Relaxed structures: Fm-3m SrF2(111) on Pnma BaCO3(100)

7 cells of SrF2(111) on 2 of BaCO3(100), with [12-3] along [011]; the film is strained by −1.5% and −4.7% in the plane and +3.0% along its normal. The learned potential PET-MAD placed the film on the substrate, for up to three pairs of terminations. DFT then relaxed up to 6 Å on each side of the interface, with the rest of the substrate held and the rest of the film rigid, and the same atoms of each slab alone.

The interface (24 Ba, 24 C, 84 F, 72 O and 42 Sr atoms), relaxed in r2SCAN+rVV10:
246
Lattice="5.3228 8.9186 0 -5.3228 8.9186 0 0 0 51.84" pbc="T T F"
O 0.221 1.583 6.807
C 1.335 2.238 6.789
O 1.337 3.523 6.803
O -2.877 10.498 6.832
O 0.221 10.501 6.807
O 2.446 10.498 6.832
C 1.334 11.156 6.789
O 1.337 12.441 6.803
Ba -1.329 3.58 7.655
Ba -1.329 12.498 7.655
Ba -3.996 8.274 7.755
Ba 1.326 8.274 7.755
O -2.451 6.088 8.623
O -0.217 6.087 8.634
O 2.872 6.088 8.623
O -1.333 8.019 8.642
O 3.99 8.019 8.642
O -0.217 15.006 8.634
C -1.334 6.724 8.652
C 3.989 6.724 8.652
O 0.215 2.82 9.844
C -3.991 11.1 9.841
C 1.332 11.1 9.841
O -2.874 11.738 9.848
O 0.215 11.739 9.844
O 2.448 11.738 9.848
O -3.991 9.806 9.886
O 1.331 9.806 9.886
Ba 1.333 5.201 10.766
Ba 1.332 14.119 10.766
Ba -1.332 9.661 10.868
Ba 3.991 9.661 10.868
O -1.331 5.343 11.819
O -1.331 14.261 11.819
C -1.331 6.636 11.868
O -2.452 7.284 11.869
O -0.21 7.284 11.869
O 2.871 7.284 11.869
C -1.331 15.555 11.868
O -0.21 16.203 11.869
O 0.21 1.635 12.925
C 1.331 2.283 12.926
O -2.871 10.553 12.925
O 0.21 10.553 12.925
O 2.452 10.553 12.925
C 1.331 11.201 12.926
O 1.331 3.576 12.975
O 1.331 12.495 12.975
Ba -3.992 8.171 13.939
Ba 1.331 8.171 13.939
Ba -1.331 3.711 13.991
Ba -1.331 12.63 13.991
O -2.452 6.094 15.005
O -0.21 6.094 15.005
O 2.871 6.094 15.005
C -1.331 6.742 15.004
C 3.992 6.742 15.004
O -1.331 8.036 14.955
O 3.992 8.036 14.955
O -0.21 15.012 15.005
O 0.21 2.825 16.061
O -3.992 9.802 16.111
O 1.331 9.802 16.111
C -3.992 11.095 16.062
C 1.331 11.095 16.062
O -2.871 11.743 16.061
O 0.21 11.743 16.061
O 2.452 11.743 16.061
Ba 1.331 5.207 17.075
Ba -1.331 9.667 17.126
Ba 3.992 9.667 17.126
Ba 1.331 14.126 17.075
O -1.331 5.343 18.09
C -1.331 6.636 18.14
O -2.452 7.284 18.14
O -0.21 7.284 18.14
O 2.871 7.284 18.14
O -1.331 14.261 18.09
C -1.331 15.555 18.14
O -0.21 16.203 18.14
O 0.21 1.635 19.197
C 1.331 2.283 19.198
O -2.871 10.553 19.197
O 0.21 10.553 19.197
O 2.452 10.553 19.197
C 1.331 11.201 19.198
O 1.333 3.568 19.255
O 1.329 12.488 19.257
Ba -3.993 8.172 20.207
Ba 1.332 8.173 20.232
Ba -1.341 3.723 20.274
Ba -1.322 12.62 20.285
O 2.889 6.091 21.086
O 3.989 8.047 21.081
C 3.984 6.762 21.177
O -2.459 6.096 21.328
O -0.225 6.08 21.3
C -1.338 6.728 21.319
O -1.328 8.021 21.284
O -0.217 15.047 21.313
O 0.283 2.789 22.284
O 1.298 9.872 22.424
C -3.944 11.028 22.369
C 1.259 11.164 22.424
O -2.809 11.633 22.396
O 2.357 11.841 22.373
O -3.992 9.742 22.477
O 0.128 11.77 22.528
Ba 1.403 5.161 23.328
Ba 3.955 9.763 23.317
Ba 1.218 14.234 23.437
Ba -1.306 9.502 23.472
O 2.84 7.415 23.659
C 3.867 6.833 24.147
O -1.468 14.461 24.322
O -0.389 16.413 24.45
O -1.154 5.159 24.534
O -0.106 7.143 24.538
C -1.194 6.444 24.554
O -2.331 7.067 24.563
F 1.918 3.685 25.816
F 3.528 11.062 25.797
F -0.363 10.139 25.892
F 0.754 13.8 26.005
F -4.013 9.003 26.174
F 2.783 7.543 26.391
Sr -0.327 4.094 26.927
Sr -1.694 14.293 26.892
Sr -3.283 6.783 26.999
Sr 0.536 7.946 27.016
Sr 1.286 11.692 27.033
F -1.031 6.272 27.095
Sr 4.374 9.138 27.098
Sr -2.598 10.63 27.125
F 1.412 5.637 27.836
F 0.466 2.043 27.939
F -2.567 4.364 27.896
F -1.744 8.593 27.928
F 2.078 9.658 27.937
F -0.94 12.2 27.866
F -0.185 15.927 27.916
F -0.273 4.129 29.519
F -3.282 6.697 29.511
F 0.524 7.947 29.513
F 4.322 9.21 29.549
F 1.234 11.752 29.542
F -1.747 14.315 29.519
F -2.566 10.568 29.569
Sr -2.516 4.552 30.395
Sr 1.286 5.804 30.364
Sr -1.752 8.376 30.415
Sr 2.041 9.637 30.449
Sr -0.235 15.997 30.441
Sr 0.502 2.017 30.461
Sr -0.996 12.209 30.451
F 2.058 3.688 31.315
F -0.983 6.237 31.315
F 2.819 7.511 31.315
F -4.025 8.785 31.315
F -0.223 10.059 31.315
F 3.579 11.333 31.315
F 0.537 13.881 31.315
F 0.504 2.013 32.962
F -2.538 4.561 32.962
F 1.264 5.835 32.962
F -1.777 8.384 32.962
F 2.025 9.658 32.962
F -1.017 12.206 32.962
F -0.256 16.028 32.962
Sr 2.042 3.701 33.856
Sr -1 6.249 33.856
Sr 2.802 7.523 33.856
Sr -4.042 8.797 33.856
Sr -0.24 10.072 33.856
Sr 3.562 11.345 33.856
Sr 0.521 13.894 33.856
F -0.223 4.113 34.748
F -3.265 6.661 34.748
F 0.538 7.935 34.748
F 4.339 9.21 34.748
F -2.504 10.484 34.748
F 1.298 11.758 34.748
F -1.744 14.306 34.748
F 2.025 3.712 36.395
F -1.017 6.26 36.395
F 2.785 7.534 36.395
F -4.058 8.808 36.395
F -0.256 10.082 36.395
F 3.546 11.357 36.395
F 0.504 13.905 36.395
Sr -0.24 4.126 37.288
Sr -3.281 6.674 37.288
Sr 0.521 7.948 37.288
Sr 4.323 9.222 37.288
Sr -2.521 10.496 37.288
Sr 1.281 11.77 37.288
Sr -1.76 14.318 37.288
F 0.538 1.99 38.181
F -2.504 4.538 38.181
F 1.298 5.812 38.181
F -1.744 8.36 38.181
F 2.058 9.634 38.181
F -0.983 12.182 38.181
F -0.223 16.005 38.181
F -0.256 4.137 39.828
F -3.298 6.685 39.828
F 0.504 7.959 39.828
F 4.306 9.233 39.828
F -2.537 10.507 39.828
F 1.264 11.781 39.828
F -1.777 14.329 39.828
Sr 0.521 2.002 40.724
Sr -2.521 4.551 40.724
Sr 1.281 5.825 40.724
Sr -1.76 8.373 40.724
Sr 2.041 9.647 40.724
Sr -1 12.195 40.724
Sr -0.24 16.017 40.724
F 2.061 3.689 41.62
F -0.981 6.237 41.62
F 2.821 7.512 41.62
F -4.022 8.786 41.62
F -0.22 10.06 41.62
F 3.582 11.334 41.62
F 0.54 13.882 41.62
F 0.506 2.014 43.235
F -2.535 4.562 43.235
F 1.266 5.837 43.235
F -1.775 8.385 43.235
F 2.027 9.659 43.235
F -1.015 12.207 43.235
F -0.254 16.029 43.235
Sr 2.043 3.703 44.138
Sr -0.999 6.252 44.138
Sr 2.803 7.526 44.138
Sr -4.04 8.8 44.138
Sr -0.238 10.074 44.138
Sr 3.563 11.348 44.138
Sr 0.522 13.896 44.138
F -0.226 4.12 45.03
F -3.267 6.668 45.03
F 0.535 7.942 45.03
F 4.337 9.217 45.03
F -2.507 10.491 45.03
F 1.295 11.765 45.03
F -1.746 14.313 45.03

The strained slab of Fm-3m SrF2(111) alone (84 F and 42 Sr atoms), relaxed in r2SCAN+rVV10:
126
Lattice="5.3228 8.9186 0 -5.3228 8.9186 0 0 0 32" pbc="T T F"
F 2.036 3.705 6.542
F -1.009 6.254 6.541
F 2.796 7.526 6.542
F -4.047 8.8 6.542
F -0.245 10.075 6.541
F 3.557 11.349 6.54
F 0.516 13.898 6.543
Sr -0.236 4.121 7.434
Sr -3.275 6.67 7.435
Sr 0.524 7.943 7.434
Sr 4.327 9.217 7.433
Sr -2.517 10.492 7.433
Sr 1.285 11.766 7.434
Sr -1.755 14.315 7.435
F 0.542 1.987 8.336
F -2.499 4.535 8.337
F 1.302 5.81 8.336
F -1.738 8.359 8.336
F 2.063 9.631 8.337
F -0.977 12.18 8.337
F -0.217 16.003 8.337
F -0.256 4.136 9.952
F -3.296 6.686 9.952
F 0.505 7.96 9.951
F 4.308 9.234 9.951
F -2.536 10.508 9.951
F 1.266 11.781 9.952
F -1.776 14.33 9.952
Sr 0.522 2.002 10.848
Sr 1.282 5.824 10.85
Sr -1.759 8.373 10.849
Sr 2.043 9.646 10.848
Sr -0.998 12.195 10.85
Sr -0.238 16.018 10.849
Sr -2.52 4.55 10.85
F 2.06 3.69 11.745
F -0.981 6.238 11.745
F 2.821 7.512 11.745
F -4.023 8.786 11.745
F -0.221 10.06 11.745
F 3.581 11.334 11.745
F 0.54 13.882 11.745
F 0.506 2.014 13.392
F -2.535 4.563 13.392
F 1.267 5.837 13.392
F -1.775 8.385 13.392
F 2.027 9.659 13.392
F -1.015 12.207 13.392
F -0.254 16.029 13.392
Sr 2.044 3.702 14.285
Sr -0.998 6.25 14.285
Sr 2.804 7.524 14.285
Sr -4.039 8.799 14.285
Sr -0.238 10.073 14.285
Sr 3.564 11.347 14.285
Sr 0.523 13.895 14.285
F -0.221 4.114 15.178
F -3.262 6.662 15.178
F 0.54 7.937 15.178
F 4.341 9.211 15.178
F -2.502 10.485 15.178
F 1.3 11.759 15.178
F -1.742 14.307 15.178
F 2.027 3.713 16.825
F -1.015 6.261 16.825
F 2.787 7.535 16.825
F -4.056 8.81 16.825
F -0.254 10.084 16.825
F 3.548 11.358 16.825
F 0.506 13.906 16.825
Sr -0.237 4.127 17.718
Sr -3.279 6.675 17.718
Sr 0.523 7.949 17.718
Sr 4.325 9.223 17.718
Sr -2.519 10.497 17.718
Sr 1.283 11.771 17.718
Sr -1.758 14.32 17.718
F 0.54 1.991 18.61
F -2.502 4.539 18.61
F 1.3 5.813 18.61
F -1.742 8.361 18.61
F 2.06 9.635 18.61
F -0.981 12.184 18.61
F -0.221 16.006 18.61
F -0.254 4.138 20.257
F -3.296 6.686 20.257
F 0.506 7.96 20.257
F 4.308 9.234 20.257
F -2.535 10.508 20.257
F 1.267 11.783 20.257
F -1.775 14.331 20.257
Sr 0.523 2.003 21.153
Sr -2.519 4.552 21.153
Sr 1.283 5.826 21.153
Sr -1.758 8.374 21.153
Sr 2.044 9.648 21.153
Sr -0.998 12.196 21.153
Sr -0.238 16.018 21.153
F 2.063 3.69 22.05
F -0.978 6.239 22.05
F 2.824 7.513 22.05
F -4.02 8.787 22.05
F -0.218 10.061 22.05
F 3.584 11.335 22.05
F 0.542 13.883 22.05
F 0.508 2.015 23.665
F -2.533 4.564 23.665
F 1.268 5.838 23.665
F -1.773 8.386 23.665
F 2.029 9.66 23.665
F -1.013 12.208 23.665
F -0.252 16.03 23.665
Sr 2.045 3.704 24.568
Sr -0.997 6.253 24.568
Sr 2.805 7.527 24.568
Sr -4.038 8.801 24.568
Sr -0.236 10.075 24.568
Sr 3.566 11.349 24.568
Sr 0.524 13.897 24.568
F -0.223 4.121 25.46
F -3.265 6.67 25.46
F 0.537 7.944 25.46
F 4.339 9.218 25.46
F -2.505 10.492 25.46
F 1.297 11.766 25.46
F -1.744 14.314 25.46
